Relaxed structures from a DFT study of these cases:
- Al on Ga's site near the interface of amorphous SiO2 on amorphous InGaZnO4
- Al on Ga's site with added H near the interface of amorphous SiO2 on amorphous InGaZnO4

They can include metastable forms and reference structures, such as a clean host or a free molecule. Learned potentials proposed many of the starting structures, and made any amorphous part.

A periodic cell (AlGa19HIn20O150Si35Zn20, charge +1), relaxed in r2SCAN:
246
Lattice="11 0 0 0 11 0 0 0 26.3236" pbc="T T T"
O 6.887 4.555 0.014
Si 9.33 10.1 0.109
O 4.752 10.3 0.083
O 7.637 9.979 0.185
O 6.729 1.903 0.428
O 9.773 0.569 0.46
O 1.564 7.489 0.519
Zn 8.847 2.167 0.613
O 4.648 3.764 0.585
Zn 0.458 5.804 0.577
Ga 6.29 0.164 0.733
O 2.164 2.523 0.733
O 2.097 10.432 0.822
In 5.407 5.816 0.92
O 9.553 6.044 0.997
O 6.64 7.493 1.158
O 10.018 9.055 1.177
In 8.636 7.597 1.889
Ga 0.941 8.752 1.885
Zn 3.015 3.895 1.97
In 1.907 1.025 2.197
O 9.063 3.253 2.193
O 1.081 4.758 2.196
O 6.072 10.803 2.503
O 4.314 5.438 2.683
Zn 4.637 9.398 2.69
O 2.744 8.479 2.833
Ga 10.707 3.64 2.862
O 0 7.506 3.09
O 6.021 2.871 3.176
O 0.749 10.266 3.152
O 0.479 2.051 3.345
O 3.528 10.958 3.329
Zn 7.877 2.511 3.484
O 3.161 2.566 3.45
O 8.182 8.562 3.676
Ga 5.565 4.54 3.779
Zn 3.694 7.02 3.754
Zn 7.438 10.313 3.847
O 7.024 5.66 3.923
Zn 0.842 5.935 3.882
In 5.048 1.235 4.01
Ga 2.273 9.86 4.144
O 8.577 0.851 4.236
O 5.157 8.259 4.279
O 10.381 4.565 4.501
In 10.661 0.628 4.649
In 9.992 8.194 4.784
Zn 6.864 7.442 4.864
O 2.438 6.172 4.96
Ga 2.557 2.234 5.17
O 6.215 10.934 5.289
O 1.757 0.582 5.41
O 4.775 4.6 5.447
In 8.416 4.96 5.364
O 7.322 3.164 5.586
O 2.649 9.05 5.714
O 10.466 9.887 5.781
O 4.256 1.906 5.927
O 8.628 6.971 5.864
Zn 5.088 9.376 5.966
O 0.236 7.043 6.124
O 10.137 1.877 6.309
O 1.868 3.587 6.282
Zn 10.876 3.673 6.291
Ga 3.166 4.986 6.286
In 7.941 1.215 6.355
Ga 1.954 7.544 6.509
Ga 5.656 3.518 6.71
O 6.227 7.986 6.956
O 9.462 4.787 7.301
In 2.014 10.515 7.26
O 3.182 6.451 7.43
Ga 10.017 6.65 7.488
O 6.135 1.861 7.594
O 4.263 10.159 7.575
O 8.084 10.537 7.648
Ga 4.512 0.983 7.673
O 6.566 4.927 7.654
Zn 9.992 9.871 7.659
O 4.005 3.952 7.916
Ga 7.518 8.789 7.993
Zn 5.333 6.588 8.065
O 1.615 8.631 8.189
O 2.761 1.294 8.256
Zn 10.413 1.697 8.327
O 9.242 8.133 8.304
O 8.522 2.235 8.405
Ga 2.425 3.074 8.504
Ga 7.994 4.045 8.538
O 0.329 10.999 8.453
O 0.589 3.27 8.833
O 0.371 6.162 8.774
Ga 6.869 1.507 9.33
In 2.256 7.017 9.42
O 4.393 7.612 9.504
O 5.083 0.697 9.669
Ga 10.748 4.712 9.681
In 4.808 9.595 9.743
Zn 4.936 4.148 9.848
O 6.918 8.963 9.768
O 6.719 3.289 9.945
O 8.893 4.922 9.948
Zn 0.958 9.694 9.991
O 3.24 3.098 10.283
O 6.057 5.762 10.529
O 3.25 5.692 10.7
O 2.889 10.15 10.74
O 7.616 0.737 10.808
In 8.394 9.873 10.937
O 10.363 10.423 10.85
In 3.242 1.162 10.971
H 7.621 7.635 11.067
O 1.381 8.061 11.147
Al 7.671 5.458 11.152
Ga 4.691 6.7 11.335
O 9.738 2.51 11.431
O 0.476 4.984 11.371
Zn 2.309 4.229 11.548
O 8.245 7.095 11.594
Ga 10.649 0.964 11.865
In 7.707 2.512 11.899
O 1.341 1.676 11.953
O 4.785 8.478 12.041
O 5.656 2.442 12.361
In 0.421 6.833 12.524
Zn 10.423 3.883 12.615
O 7.622 4.503 12.605
In 2.753 9.027 12.713
O 7.619 9.477 12.844
O 3.583 1.017 13.092
O 4.596 5.67 13.109
O 9.907 0.063 13.379
O 2.429 4.198 13.491
O 2.289 6.907 13.492
Zn 8.445 7.796 13.506
O 10.309 8.367 13.483
Ga 5.772 9.169 13.529
Si 5.082 1.475 13.564
O 10.155 5.567 13.64
O 5.944 0.096 13.677
O 1.315 10.093 13.736
In 5.958 4.158 13.934
Si 3.172 5.606 13.947
Zn 7.907 0.126 13.954
In 1.92 2.088 13.999
O 8.199 2.05 14.07
O 10.842 2.697 14.097
Si 10.77 9.834 14.057
O 6.637 7.732 14.414
O 4.088 9.208 14.505
O 5.065 2.485 14.802
Si 9.482 2.524 14.977
Si 9.741 5.453 15.216
O 9.102 4.006 15.535
O 6.383 5.266 15.544
O 3.462 5.617 15.529
O 8.647 6.646 15.457
Si 6.99 6.712 15.648
O 10.267 9.912 15.618
O 2.101 2.037 15.976
O 0.052 5.669 16.117
Si 4.049 9.68 16.077
O 9.799 1.488 16.173
O 5.382 10.573 16.278
O 7.89 10.786 16.399
O 2.74 10.526 16.466
Si 9.514 10.954 16.607
Si 2.47 1.002 17.129
O 4.418 3.727 17.1
Si 3.596 5.092 17.061
O 6.622 7.391 17.057
O 4.198 8.447 17.097
Si 6.512 0.173 17.238
O 6.319 1.768 17.403
O 2.086 4.913 17.638
Si 0.577 5.49 17.634
Si 5.235 7.495 17.896
O 3.791 1.395 18.003
Si 4.971 2.502 17.967
O 4.434 6.105 18.011
O 9.936 10.715 18.132
O 1.263 0.91 18.198
O 0.566 6.98 18.273
O 10.575 4.526 18.472
O 6.5 10.503 18.71
Si 10.909 0.684 19.017
O 10.063 2.045 19.249
O 5.727 8.073 19.334
O 5.364 3.05 19.446
O 2.597 8.098 19.593
Si 10.334 3.552 19.746
Si 1.155 7.365 19.717
Si 5.868 9.603 19.898
O 4.337 9.97 20.303
O 0.248 0.007 20.432
O 3.123 3.982 20.425
O 0.162 8.374 20.498
O 1.347 6.005 20.556
O 0.653 3.491 20.666
Si 4.703 3.835 20.681
O 9.112 4.088 20.69
Si 3.329 8.83 20.849
O 5.257 5.353 20.863
Si 1.775 4.549 21.084
Si 0.599 9.712 21.318
O 6.717 9.781 21.252
O 4.053 7.668 21.736
O 2.174 9.588 21.689
O 4.953 3.015 22.05
Si 5.013 6.408 22.065
Si 8.824 3.96 22.279
O 6.48 6.959 22.42
O 7.537 3.032 22.544
O 1.926 4.694 22.682
O 10.823 9.817 22.71
Si 6.747 10.367 22.783
O 6.066 0.832 22.881
O 8.897 8.041 22.862
Si 6.106 2.43 23.012
O 10.161 3.42 23.009
O 8.544 5.408 23.017
O 8.328 10.607 23.101
Si 7.851 6.878 23.226
O 4.371 5.571 23.327
Si 9.434 9.481 23.414
O 6.08 9.367 23.841
Si 2.922 5.058 23.887
O 5.78 2.886 24.538
Si 10.572 3.436 24.581
O 2.356 6.348 24.713
O 0.743 2.351 24.828
O 2.975 3.703 24.795
O 7.571 6.915 24.837
O 9.71 9.446 24.999
O 2.996 0.926 25.145
O 2.837 9.091 25.079
O 10.906 4.928 25.178
O 9.136 3.169 25.334
Si 2.252 2.376 25.435
In 8.71 5.267 25.636
In 6.189 8.459 25.636
Si 2.756 7.574 25.697
Si 3.154 10.475 25.906
Si 5.953 3.218 26.108
O 4.312 7.28 26.173

A periodic cell (AlGa19HIn20O150Si35Zn20, charge +2, net moment 1 μB), relaxed in r2SCAN:
246
Lattice="11 0 0 0 11 0 0 0 26.3236" pbc="T T T"
Si 9.343 10.093 0.102
O 4.74 10.289 0.125
O 7.65 9.986 0.205
O 6.756 1.906 0.437
O 9.818 0.554 0.457
Zn 8.882 2.143 0.499
Zn 0.472 5.813 0.536
O 1.583 7.483 0.506
O 4.676 3.743 0.6
Ga 6.292 0.165 0.724
O 2.155 2.508 0.724
O 2.075 10.406 0.807
In 5.429 5.809 0.914
O 9.567 6.035 0.98
O 6.654 7.491 1.149
O 10.037 9.049 1.164
Zn 3.026 3.888 1.935
In 8.648 7.598 1.858
Ga 0.944 8.76 1.852
O 9.118 3.255 2.079
In 1.871 1.008 2.171
O 1.107 4.762 2.163
O 6.054 10.853 2.505
Zn 4.604 9.432 2.635
O 4.305 5.444 2.669
Ga 10.743 3.632 2.797
O 2.724 8.493 2.826
O 10.996 7.505 3.062
O 0.722 10.271 3.145
Zn 7.907 2.433 3.253
O 6.079 2.892 3.272
O 3.496 10.977 3.315
O 0.489 2.056 3.359
O 3.186 2.589 3.445
O 8.187 8.606 3.634
Zn 3.696 7.04 3.723
Ga 5.538 4.562 3.784
O 6.994 5.691 3.847
Zn 0.852 5.944 3.831
Zn 7.414 10.335 3.837
In 5.02 1.256 3.992
Ga 2.248 9.871 4.135
O 8.547 0.896 4.214
O 5.15 8.303 4.234
O 10.395 4.538 4.445
In 10.625 0.647 4.661
In 9.994 8.226 4.737
Zn 6.86 7.485 4.806
O 2.428 6.194 4.941
Ga 2.545 2.227 5.143
In 8.447 4.984 5.18
O 6.2 10.985 5.291
O 1.722 0.595 5.402
O 4.75 4.643 5.454
O 2.678 9.078 5.708
O 7.317 3.297 5.821
O 8.621 6.978 5.775
O 10.515 9.886 5.77
O 4.245 1.919 5.925
Zn 5.051 9.417 5.935
O 0.238 7.066 6.085
O 1.808 3.574 6.244
In 7.832 1.253 6.349
Zn 10.823 3.622 6.262
Ga 3.105 4.982 6.252
O 10.022 1.856 6.354
Ga 1.951 7.571 6.481
Ga 5.595 3.568 6.742
O 6.21 8.025 6.879
O 9.452 4.847 7.183
In 1.948 10.51 7.249
O 3.185 6.465 7.404
Ga 10.027 6.688 7.44
Zn 9.955 9.88 7.625
O 4.286 10.168 7.605
O 8.073 10.548 7.571
Ga 4.473 1 7.685
O 6.052 1.947 7.709
O 6.41 5.005 7.78
O 3.85 3.924 7.863
Zn 5.218 6.686 7.919
Ga 7.484 8.823 7.944
O 2.698 1.261 8.191
Ga 8.031 4.162 8.25
O 9.203 8.135 8.246
O 1.616 8.616 8.168
Zn 10.253 1.652 8.384
Ga 2.253 3.01 8.409
O 8.396 2.352 8.525
O 0.266 10.994 8.47
O 0.434 3.256 8.74
O 0.37 6.143 8.739
In 2.279 6.99 9.401
Ga 6.766 1.686 9.483
O 4.41 7.592 9.53
O 5.007 0.765 9.737
Zn 4.625 4.106 9.71
Ga 10.692 4.713 9.651
O 6.871 8.906 9.724
In 4.776 9.625 9.745
O 8.821 4.923 9.84
Zn 0.915 9.663 9.995
O 6.462 3.566 10.091
O 3.004 3.027 10.211
H 6.777 7.207 10.407
O 3.458 5.548 10.595
O 2.842 10.124 10.72
O 7.592 0.678 10.786
Al 7.42 4.857 10.925
O 6.494 6.38 10.88
O 10.336 10.382 10.889
In 3.159 1.132 10.995
In 8.379 9.698 10.982
O 1.418 8.001 11.099
O 0.448 4.946 11.324
Ga 4.684 6.732 11.406
O 9.695 2.436 11.518
Zn 2.268 4.226 11.528
O 9.207 7.572 11.646
Ga 10.63 0.882 11.93
O 1.297 1.64 12.011
O 4.728 8.503 12.058
In 7.755 2.212 12.204
O 5.671 2.327 12.388
In 0.243 6.862 12.406
Zn 10.441 3.832 12.639
O 7.568 4.341 12.567
In 2.704 8.99 12.737
O 7.588 9.435 12.917
O 3.556 0.936 13.096
O 4.567 5.651 13.074
O 2.223 6.846 13.394
O 2.429 4.15 13.457
Zn 8.46 7.76 13.515
O 9.863 10.995 13.452
Si 5.042 1.396 13.591
O 10.173 5.498 13.646
Ga 5.745 9.118 13.56
O 5.939 0.047 13.75
O 10.358 8.323 13.709
O 1.31 10.117 13.751
In 5.896 4.103 13.934
Si 3.118 5.584 13.915
In 1.912 2.042 14.037
O 10.82 2.635 14.145
Si 10.788 9.832 14.163
Zn 7.887 10.979 14.209
O 8.184 1.945 14.272
O 6.607 7.607 14.336
O 4.073 9.151 14.537
O 4.971 2.447 14.794
Si 9.505 2.5 15.09
Si 9.756 5.435 15.217
O 8.628 6.608 15.423
O 6.383 5.184 15.536
O 3.448 5.593 15.491
O 9.12 3.995 15.584
Si 6.971 6.642 15.614
O 10.353 9.956 15.737
O 2.068 2.022 16.012
O 0.052 5.699 16.122
Si 4.045 9.646 16.105
O 9.829 1.502 16.312
O 5.408 10.504 16.302
O 7.92 10.769 16.412
O 2.75 10.522 16.464
Si 9.547 10.961 16.712
Si 3.589 5.074 17.035
O 6.592 7.371 16.993
O 4.396 3.698 17.075
O 4.168 8.424 17.135
Si 2.457 0.98 17.156
Si 6.517 0.147 17.259
O 6.302 1.741 17.386
O 2.084 4.92 17.622
Si 0.577 5.504 17.636
Si 5.236 7.468 17.886
O 3.782 1.378 18.019
Si 4.959 2.489 17.959
O 4.45 6.069 17.983
O 1.252 0.852 18.221
O 9.902 10.703 18.246
O 0.572 6.986 18.29
O 10.578 4.529 18.46
O 6.541 10.488 18.728
Si 10.914 0.683 19.085
O 10.076 2.053 19.277
O 5.767 8.045 19.311
O 5.367 3.053 19.426
O 2.615 8.089 19.6
Si 10.345 3.568 19.744
Si 1.164 7.375 19.731
Si 5.901 9.568 19.899
O 4.371 9.942 20.293
O 3.142 4.013 20.417
O 0.276 0.042 20.508
O 0.186 8.404 20.503
O 1.347 6.022 20.585
O 0.673 3.506 20.651
Si 4.72 3.839 20.669
O 9.12 4.114 20.676
O 5.297 5.346 20.86
Si 3.354 8.818 20.852
Si 1.79 4.561 21.084
O 6.743 9.738 21.258
Si 0.636 9.72 21.351
O 4.075 7.653 21.736
O 2.214 9.587 21.702
O 4.966 3.01 22.036
Si 5.037 6.395 22.064
Si 8.836 3.967 22.262
O 6.495 6.961 22.43
O 7.552 3.038 22.534
O 1.945 4.671 22.686
O 6.095 0.828 22.844
O 8.919 8.037 22.845
O 10.869 9.795 22.75
Si 6.776 10.363 22.772
Si 6.123 2.424 22.991
O 10.19 3.429 22.965
O 8.559 5.405 23.026
O 8.359 10.604 23.082
Si 7.874 6.88 23.219
O 4.394 5.552 23.324
Si 9.455 9.471 23.407
Si 2.946 5.041 23.883
O 6.103 9.392 23.857
O 5.794 2.854 24.53
Si 10.595 3.442 24.535
O 2.379 6.33 24.711
O 0.755 2.349 24.805
O 2.998 3.691 24.803
O 7.6 6.925 24.833
O 9.694 9.425 24.998
O 3.002 0.911 25.149
O 2.858 9.078 25.069
O 10.921 4.925 25.155
O 9.144 3.173 25.261
Si 2.259 2.365 25.423
In 8.727 5.264 25.61
In 6.212 8.447 25.625
Si 2.778 7.561 25.686
Si 3.151 10.459 25.903
Si 5.97 3.211 26.092
O 4.332 7.272 26.169
O 6.897 4.553 26.31

A periodic cell (AlGa19HIn20O150Si35Zn20, charge +2, net moment 1 μB), relaxed in r2SCAN:
246
Lattice="11 0 0 0 11 0 0 0 26.3236" pbc="T T T"
O 6.889 4.546 0.01
Si 9.332 10.089 0.13
O 4.741 10.277 0.108
O 7.639 9.967 0.201
O 6.726 1.893 0.419
O 9.78 0.545 0.539
O 1.55 7.471 0.514
Zn 8.848 2.147 0.566
O 4.652 3.751 0.58
Zn 0.447 5.784 0.558
Ga 6.289 0.154 0.726
O 2.153 2.504 0.72
O 2.09 10.41 0.807
In 5.4 5.805 0.904
O 9.54 6.012 0.992
O 6.616 7.493 1.168
O 10.006 9.02 1.188
Zn 3.024 3.865 1.938
In 8.61 7.568 1.869
Ga 0.918 8.721 1.875
In 1.891 0.997 2.17
O 9.076 3.205 2.177
O 1.071 4.723 2.19
O 6.059 10.799 2.503
Zn 4.595 9.381 2.626
O 4.305 5.422 2.68
O 2.705 8.452 2.829
Ga 10.705 3.603 2.857
O 10.989 7.465 3.099
O 0.737 10.256 3.122
O 6.03 2.856 3.185
O 3.506 10.928 3.327
O 0.512 2.043 3.396
Zn 7.872 2.438 3.417
O 3.178 2.543 3.433
Zn 3.661 7.001 3.744
O 8.166 8.507 3.696
Ga 5.545 4.52 3.774
Zn 0.838 5.885 3.842
Zn 7.408 10.26 3.836
O 7.011 5.639 3.942
In 5.034 1.211 3.976
Ga 2.244 9.83 4.144
O 8.555 0.804 4.226
O 5.13 8.254 4.23
O 10.357 4.5 4.518
In 10.635 0.572 4.598
Zn 6.819 7.415 4.846
In 9.966 8.103 4.791
O 2.394 6.143 4.97
Ga 2.535 2.175 5.128
In 8.392 4.916 5.349
O 6.202 10.924 5.296
O 1.742 0.529 5.404
O 4.757 4.597 5.446
O 7.273 3.134 5.636
O 2.663 8.988 5.703
O 10.617 9.789 5.704
O 4.252 1.881 5.906
O 8.616 6.941 5.944
Zn 5.039 9.353 5.921
Ga 3.115 4.92 6.249
O 0.187 7.008 6.197
O 1.817 3.506 6.268
Zn 10.8 3.513 6.283
In 7.848 1.162 6.351
O 10.049 1.698 6.372
Ga 1.919 7.504 6.524
Ga 5.629 3.48 6.699
O 6.157 7.924 6.877
In 2.022 10.441 7.245
O 9.398 4.65 7.27
O 3.165 6.378 7.43
O 8.157 10.248 7.427
Ga 9.966 6.476 7.496
Zn 10.017 10.125 7.46
Ga 4.489 0.959 7.643
O 6.117 1.815 7.649
O 4.279 10.131 7.575
O 6.473 4.898 7.732
O 3.94 3.857 7.853
Zn 5.197 6.561 7.928
Ga 7.461 8.629 7.962
O 2.734 1.217 8.207
O 1.636 8.57 8.186
Zn 10.315 1.643 8.444
Ga 2.339 2.982 8.398
O 8.439 2.188 8.509
O 0.341 10.963 8.466
Ga 7.934 4.023 8.596
O 8.742 7.399 8.667
O 0.52 3.186 8.768
O 0.392 6.087 8.771
In 2.318 6.953 9.434
Ga 6.755 1.533 9.473
O 4.422 7.599 9.491
O 5.008 0.723 9.721
Zn 4.785 4.03 9.734
Ga 10.819 4.616 9.707
O 6.859 9.089 9.698
In 4.718 9.619 9.745
O 8.965 4.934 9.923
O 6.603 3.382 9.988
Zn 0.917 9.667 10.017
O 3.079 3.038 10.198
Al 8.425 6.579 10.277
H 6.569 7.631 10.287
O 3.651 5.52 10.577
O 6.645 6.677 10.636
O 2.828 10.132 10.734
O 10.331 10.496 10.826
O 7.621 0.792 10.911
In 3.113 1.141 10.965
In 8.386 9.832 11.013
O 1.43 8.013 11.076
O 0.61 5.001 11.333
O 9.76 2.613 11.441
Ga 4.843 6.718 11.407
Zn 2.436 4.268 11.54
O 9.208 7.503 11.507
Ga 10.588 0.999 11.899
In 7.734 2.722 11.891
O 1.286 1.693 11.992
O 4.768 8.512 12.031
O 5.703 2.556 12.431
In 0.207 6.949 12.387
Zn 10.642 3.893 12.641
O 7.494 4.717 12.743
In 2.725 8.989 12.751
O 7.608 9.472 12.889
O 3.601 1.061 13.026
O 4.609 5.72 13.1
O 9.888 0.067 13.405
O 2.227 6.894 13.387
Si 5.09 1.498 13.54
O 2.484 4.193 13.464
Zn 8.517 7.814 13.451
Ga 5.779 9.178 13.54
O 5.949 0.123 13.643
O 10.164 5.554 13.613
O 10.404 8.398 13.719
O 1.342 10.201 13.713
Zn 7.901 0.198 13.934
Si 3.139 5.648 13.91
In 1.937 2.043 14.025
O 8.215 2.141 14.037
O 10.864 2.701 14.133
In 5.846 4.156 14.109
Si 10.818 9.905 14.143
O 6.633 7.667 14.312
O 4.094 9.217 14.507
O 4.982 2.431 14.836
Si 9.482 2.591 14.991
Si 9.764 5.51 15.197
O 8.659 6.696 15.42
O 9.101 4.076 15.522
O 3.476 5.65 15.485
O 6.406 5.294 15.635
Si 7.005 6.754 15.618
O 10.385 10.074 15.707
O 2.069 2.082 16
O 0.069 5.725 16.102
Si 4.052 9.717 16.079
O 9.739 1.592 16.224
O 5.402 10.586 16.26
O 2.748 10.583 16.435
O 7.902 10.824 16.389
Si 9.514 0.048 16.655
Si 3.61 5.139 17.034
O 6.614 7.512 16.981
Si 2.457 1.036 17.141
O 4.415 3.76 17.067
O 4.171 8.497 17.114
Si 6.519 0.202 17.23
O 6.309 1.798 17.379
O 2.103 4.979 17.614
Si 0.589 5.548 17.622
Si 5.249 7.551 17.868
O 3.781 1.437 18.005
Si 4.965 2.539 17.951
O 4.478 6.143 17.963
O 1.252 0.913 18.207
O 9.888 10.793 18.189
O 0.58 7.031 18.271
O 10.591 4.579 18.459
O 6.505 10.543 18.706
Si 10.904 0.734 19.055
O 10.073 2.107 19.265
O 5.755 8.103 19.31
O 5.368 3.099 19.421
O 2.617 8.129 19.6
Si 10.344 3.616 19.741
Si 1.167 7.412 19.718
Si 5.891 9.627 19.893
O 4.363 9.991 20.311
O 3.135 4.036 20.405
O 0.253 0.066 20.471
O 0.178 8.43 20.491
O 1.351 6.055 20.566
O 0.665 3.543 20.657
Si 4.712 3.872 20.666
O 9.124 4.16 20.688
O 5.275 5.383 20.865
Si 3.346 8.86 20.858
Si 1.788 4.595 21.074
O 6.744 9.787 21.249
Si 0.616 9.755 21.33
O 4.068 7.694 21.747
O 2.193 9.626 21.694
O 4.957 3.036 22.029
Si 5.024 6.43 22.072
Si 8.831 3.988 22.269
O 6.491 6.978 22.437
O 7.541 3.062 22.523
O 1.941 4.705 22.675
O 10.844 9.832 22.728
Si 6.762 10.383 22.776
O 6.083 0.851 22.852
O 8.914 8.055 22.886
Si 6.113 2.448 22.985
O 10.166 3.428 22.99
O 8.553 5.42 23.055
O 8.339 10.62 23.113
Si 7.862 6.898 23.24
O 4.382 5.585 23.334
Si 9.451 9.5 23.425
O 6.082 9.401 23.849
Si 2.935 5.053 23.882
O 5.788 2.888 24.521
Si 10.577 3.423 24.558
O 2.356 6.325 24.726
O 0.745 2.335 24.81
O 2.981 3.689 24.785
O 7.574 6.931 24.854
O 9.727 9.472 25.014
O 3.004 0.912 25.14
O 2.836 9.074 25.071
O 10.905 4.91 25.173
O 9.137 3.149 25.306
Si 2.254 2.362 25.416
In 8.71 5.253 25.606
In 6.182 8.455 25.625
Si 2.748 7.56 25.695
Si 3.149 10.458 25.895
Si 5.956 3.211 26.09
O 4.303 7.278 26.183

A periodic cell (AlGa19HIn20O150Si35Zn20, charge +3), relaxed in r2SCAN:
246
Lattice="11 0 0 0 11 0 0 0 26.3236" pbc="T T T"
O 6.892 4.536 0.011
Si 9.317 10.082 0.124
O 7.627 9.963 0.188
O 4.719 10.254 0.152
O 6.721 1.884 0.417
O 1.545 7.456 0.521
O 9.757 0.539 0.563
Zn 8.829 2.144 0.598
O 4.653 3.748 0.589
Zn 0.451 5.772 0.558
Ga 6.278 0.146 0.725
O 2.153 2.489 0.724
O 2.059 10.386 0.809
In 5.406 5.797 0.913
O 9.541 5.988 0.998
O 6.624 7.482 1.178
O 9.997 9.015 1.179
Zn 3.026 3.856 1.935
In 8.62 7.552 1.881
Ga 0.921 8.726 1.866
In 1.887 0.988 2.171
O 9.068 3.186 2.207
O 1.069 4.715 2.191
O 6.064 10.797 2.505
Zn 4.588 9.378 2.6
O 4.3 5.419 2.682
O 2.695 8.446 2.83
Ga 10.706 3.602 2.868
O 10.975 7.466 3.095
O 0.733 10.254 3.125
O 6.029 2.855 3.185
O 3.503 10.919 3.317
O 0.51 2.04 3.402
O 3.179 2.533 3.428
Zn 7.866 2.445 3.472
Zn 3.66 6.998 3.739
O 8.169 8.501 3.703
Ga 5.541 4.518 3.772
Zn 0.838 5.891 3.831
Zn 7.406 10.25 3.834
O 7.009 5.635 3.946
In 5.033 1.203 3.962
Ga 2.244 9.822 4.143
O 8.557 0.789 4.239
O 5.127 8.256 4.214
O 10.351 4.505 4.521
In 10.639 0.562 4.598
Zn 6.811 7.413 4.837
In 9.967 8.098 4.801
O 2.389 6.146 4.968
Ga 2.54 2.174 5.124
O 6.198 10.915 5.294
O 1.753 0.526 5.403
O 4.753 4.591 5.443
In 8.383 4.923 5.362
O 7.286 3.116 5.626
O 2.673 8.982 5.703
O 10.651 9.779 5.705
O 4.263 1.883 5.899
Zn 5.032 9.342 5.91
O 8.613 6.948 5.963
Ga 3.112 4.916 6.244
O 0.184 7.006 6.212
O 1.819 3.501 6.262
Zn 10.806 3.512 6.269
In 7.846 1.138 6.357
O 10.054 1.691 6.374
Ga 1.92 7.499 6.518
Ga 5.625 3.464 6.687
O 6.148 7.911 6.863
In 2.033 10.439 7.238
O 9.402 4.639 7.269
O 3.159 6.373 7.428
O 8.177 10.216 7.409
Ga 9.967 6.468 7.513
Zn 10.036 10.114 7.454
Ga 4.499 0.952 7.623
O 6.126 1.798 7.65
O 4.287 10.125 7.57
O 6.484 4.891 7.694
O 3.942 3.853 7.849
Zn 5.191 6.551 7.917
Ga 7.472 8.597 7.937
O 2.751 1.208 8.207
O 1.636 8.576 8.192
Zn 10.324 1.649 8.427
Ga 2.348 2.971 8.402
O 8.444 2.168 8.515
O 0.348 10.967 8.468
Ga 7.936 4.011 8.562
O 8.731 7.37 8.685
O 0.53 3.179 8.765
O 0.388 6.074 8.784
In 2.314 6.94 9.429
Ga 6.758 1.519 9.488
O 4.414 7.595 9.486
O 5.029 0.707 9.742
Zn 4.777 4.037 9.729
Ga 10.815 4.595 9.714
O 6.861 9.103 9.663
In 4.716 9.61 9.734
O 6.589 3.373 9.94
O 8.956 4.902 9.919
Zn 0.942 9.658 9.994
O 3.084 3.032 10.203
H 6.556 7.629 10.248
Al 8.403 6.538 10.302
O 3.644 5.52 10.574
O 6.625 6.685 10.61
O 2.835 10.136 10.741
O 10.349 10.485 10.801
O 7.667 0.821 10.947
In 8.404 9.806 10.948
In 3.156 1.14 10.981
O 1.426 8.017 11.068
O 0.592 4.999 11.343
O 9.815 2.625 11.394
Ga 4.842 6.72 11.405
Zn 2.42 4.272 11.53
O 9.19 7.504 11.503
In 7.775 2.871 11.805
Ga 10.615 1.006 11.853
O 1.315 1.672 11.986
O 4.773 8.524 12.033
O 5.728 2.506 12.357
In 0.215 6.955 12.389
Zn 10.569 3.929 12.654
O 7.581 4.72 12.691
In 2.725 8.985 12.746
O 7.596 9.49 12.84
O 3.623 1.08 13.066
O 4.616 5.749 13.093
O 9.89 0.07 13.35
O 2.237 6.9 13.374
Zn 8.501 7.807 13.433
Si 5.121 1.527 13.526
O 2.493 4.203 13.453
Ga 5.765 9.193 13.546
O 10.229 5.576 13.648
O 5.968 0.141 13.68
Zn 7.922 0.253 13.702
O 10.373 8.406 13.697
O 1.327 10.189 13.706
Si 3.153 5.654 13.908
In 1.931 2.093 13.997
O 8.223 2.134 14.002
In 6.027 4.266 13.975
O 10.852 2.703 14.122
Si 10.8 9.904 14.13
O 6.662 7.712 14.316
O 4.092 9.241 14.513
O 5.088 2.569 14.748
Si 9.468 2.587 14.987
Si 9.765 5.508 15.21
O 8.656 6.696 15.42
O 9.088 4.072 15.513
O 3.453 5.673 15.486
O 6.356 5.348 15.627
Si 7.01 6.785 15.634
O 10.344 10.085 15.678
O 2.163 2.111 15.968
O 0.052 5.714 16.137
Si 4.043 9.734 16.092
O 9.72 1.586 16.215
O 5.381 10.617 16.279
O 2.734 10.598 16.448
O 7.889 10.803 16.472
Si 9.492 0.043 16.663
Si 3.609 5.147 17.025
O 6.606 7.544 16.99
Si 2.476 1.062 17.139
O 4.429 3.772 17.057
O 4.158 8.508 17.119
Si 6.507 0.212 17.261
O 6.308 1.815 17.379
O 2.108 4.969 17.618
Si 0.591 5.536 17.647
Si 5.236 7.564 17.877
O 3.789 1.459 18.011
Si 4.978 2.564 17.96
O 4.474 6.151 17.959
O 1.239 1.011 18.166
O 9.934 10.787 18.179
O 0.582 7.019 18.295
O 10.6 4.561 18.482
O 6.446 10.577 18.746
Si 10.918 0.75 19.045
O 10.056 2.096 19.291
O 5.733 8.116 19.32
O 5.369 3.123 19.428
O 2.607 8.108 19.641
Si 1.149 7.402 19.748
Si 10.343 3.606 19.766
Si 5.856 9.635 19.92
O 0.338 0.069 20.433
O 3.13 4.064 20.405
O 4.33 9.984 20.353
O 0.159 8.435 20.501
O 1.31 6.047 20.605
O 0.664 3.523 20.68
Si 4.704 3.888 20.674
O 9.123 4.159 20.707
O 5.282 5.391 20.885
Si 3.329 8.84 20.902
Si 1.778 4.59 21.092
Si 0.613 9.761 21.329
O 6.717 9.779 21.273
O 2.173 9.592 21.746
O 4.065 7.684 21.787
O 4.937 3.039 22.032
Si 5.027 6.425 22.101
Si 8.819 3.98 22.284
O 7.522 3.063 22.532
O 6.493 6.981 22.466
O 1.947 4.686 22.692
O 10.796 9.895 22.696
Si 6.722 10.383 22.795
O 6.05 0.852 22.859
O 8.919 8.059 22.892
Si 6.091 2.449 22.987
O 10.146 3.402 23.007
O 8.555 5.413 23.08
O 8.295 10.618 23.148
Si 7.872 6.899 23.253
O 4.391 5.57 23.359
Si 9.434 9.515 23.422
Si 2.944 5.029 23.896
O 6.034 9.408 23.872
O 5.774 2.888 24.525
Si 10.579 3.398 24.566
O 0.748 2.315 24.815
O 2.989 3.662 24.794
O 2.357 6.292 24.751
O 7.591 6.941 24.868
O 9.738 9.494 25.007
O 2.832 9.051 25.079
O 3.003 0.886 25.154
O 10.899 4.894 25.173
O 9.152 3.133 25.343
Si 2.258 2.339 25.421
In 8.707 5.247 25.602
In 6.175 8.439 25.634
Si 2.748 7.539 25.705
Si 3.135 10.433 25.906
Si 5.951 3.205 26.092
O 4.304 7.266 26.197
